Relaxed structures from a DFT study of Cu on Ti's site in SrTiO3 (I4/mcm)

They can include metastable forms, forms that only their symmetry keeps from distorting, and reference structures, such as a clean host or a free molecule. Many lattices were held, and may come from another functional. Learned potentials proposed many of the starting structures, and made any amorphous part.

A supercell with the defect (1 Cu, 78 O, 26 Sr and 25 Ti atoms, charge -1, net moment 2 μB), relaxed in HSE06:
130
Lattice="11.0356 -5.5178 0 8.2767 8.2767 3.913 -2.7588 2.759 11.7386" pbc="T T T"
O 8.296 -2.689 1.923
O 5.527 -0.043 1.916
O 11.048 -0.044 1.913
O 2.779 2.821 1.918
Sr 11.004 -2.803 1.953
Sr 2.688 0 1.957
Sr 8.235 -0.008 1.975
Sr 5.475 2.763 1.982
O 4.093 1.316 3.846
O 9.612 1.314 3.842
O 15.116 1.316 3.849
O 6.856 1.452 3.829
O 12.366 1.461 3.831
O 9.604 -4.193 3.872
O 4.234 -1.439 3.924
O 9.748 -1.436 3.916
O 6.987 -1.303 3.913
O 12.505 -1.302 3.913
O 1.339 1.462 3.856
O 4.221 4.08 3.913
O 9.742 4.078 3.92
O 15.243 4.094 3.92
O 6.979 4.195 3.912
O 12.495 4.208 3.906
Ti 10.965 5.526 3.94
O 9.613 6.823 3.864
O 6.819 6.945 3.855
Ti 8.214 -2.761 3.952
Ti 5.455 -0.004 3.952
Ti 10.974 -0.006 3.951
Ti 2.718 2.782 3.951
Ti 8.216 2.759 3.954
Ti 13.731 2.763 3.951
Ti 5.493 5.557 3.951
O 8.284 -2.789 5.835
O 5.549 0.067 5.828
O 11.06 0.06 5.827
O 2.778 2.725 5.833
O 8.289 2.705 5.827
O 13.804 2.719 5.828
O 5.528 5.559 5.838
O 11.072 5.573 5.833
Sr 10.997 -2.768 5.876
Sr 2.704 0.008 5.878
Sr 8.229 -0.002 5.892
Sr 13.766 0.004 5.885
Sr 5.475 2.778 5.884
Sr 10.991 2.766 5.886
Sr 16.57 2.76 5.855
Sr 13.757 5.513 5.883
Sr 8.235 5.565 5.86
O 8.278 8.243 5.879
O 9.613 4.22 7.739
O 6.848 -1.437 7.764
O 9.61 -1.295 7.754
O 1.476 1.324 7.832
O 6.995 1.322 7.838
O 12.513 1.32 7.827
O 4.234 1.463 7.82
O 9.755 1.459 7.821
O 15.271 1.459 7.819
O 1.332 4.077 7.757
O 6.852 4.074 7.76
O 12.373 4.073 7.762
O 4.09 4.222 7.764
O 15.129 4.222 7.752
O 6.984 6.835 7.843
O 9.753 6.968 7.833
Ti 8.227 8.282 7.809
Ti 8.214 -2.763 7.871
Ti 5.452 0.002 7.863
Ti 10.972 -0.001 7.863
Ti 2.699 2.761 7.866
Ti 8.214 2.756 7.868
Ti 13.739 2.751 7.862
Ti 5.463 5.525 7.865
Ti 10.975 5.513 7.856
O 8.289 -2.707 9.736
O 5.515 -0.033 9.739
O 11.051 -0.039 9.739
O 2.78 2.821 9.743
O 8.31 2.828 9.739
O 13.821 2.815 9.739
O 5.531 5.476 9.746
O 11.049 5.467 9.743
Sr 2.718 0 9.808
Sr 8.235 -0.026 9.828
Sr -0.058 2.754 9.815
Sr 5.474 2.756 9.809
Sr 10.993 2.755 9.806
Sr 2.719 5.513 9.809
Sr 8.237 5.532 9.795
Sr 13.751 5.518 9.805
Sr 5.489 8.278 9.792
O 8.304 8.332 9.752
O 9.741 -1.419 11.747
O 6.944 -1.285 11.74
O 4.089 1.333 11.675
O 9.613 1.329 11.665
O 1.335 1.457 11.661
O 6.85 1.469 11.655
O 12.37 1.461 11.66
O 4.227 4.089 11.745
O 9.753 4.085 11.749
O 15.267 4.08 11.734
O 1.463 4.216 11.736
O 6.992 4.219 11.735
O 12.514 4.217 11.735
O 4.095 6.838 11.67
O 9.615 6.835 11.678
O 6.854 6.98 11.664
O 12.369 6.985 11.651
O 6.991 9.737 11.734
Ti 5.494 -0.038 11.779
Ti 10.979 -0.023 11.776
Ti 2.716 2.737 11.78
Ti 8.224 2.753 11.78
Ti 13.735 2.757 11.774
Ti 5.462 5.516 11.781
Ti 10.979 5.514 11.778
Ti 8.215 8.28 11.75
O 13.804 2.712 13.651
Sr 11.002 2.759 13.722
Sr 8.233 5.526 13.714
Sr 13.789 5.521 13.746
O 5.545 5.58 13.654
O 11.07 5.581 13.654
O 8.286 8.239 13.656
Sr 5.476 8.307 13.734
Cu 16.537 5.522 15.648
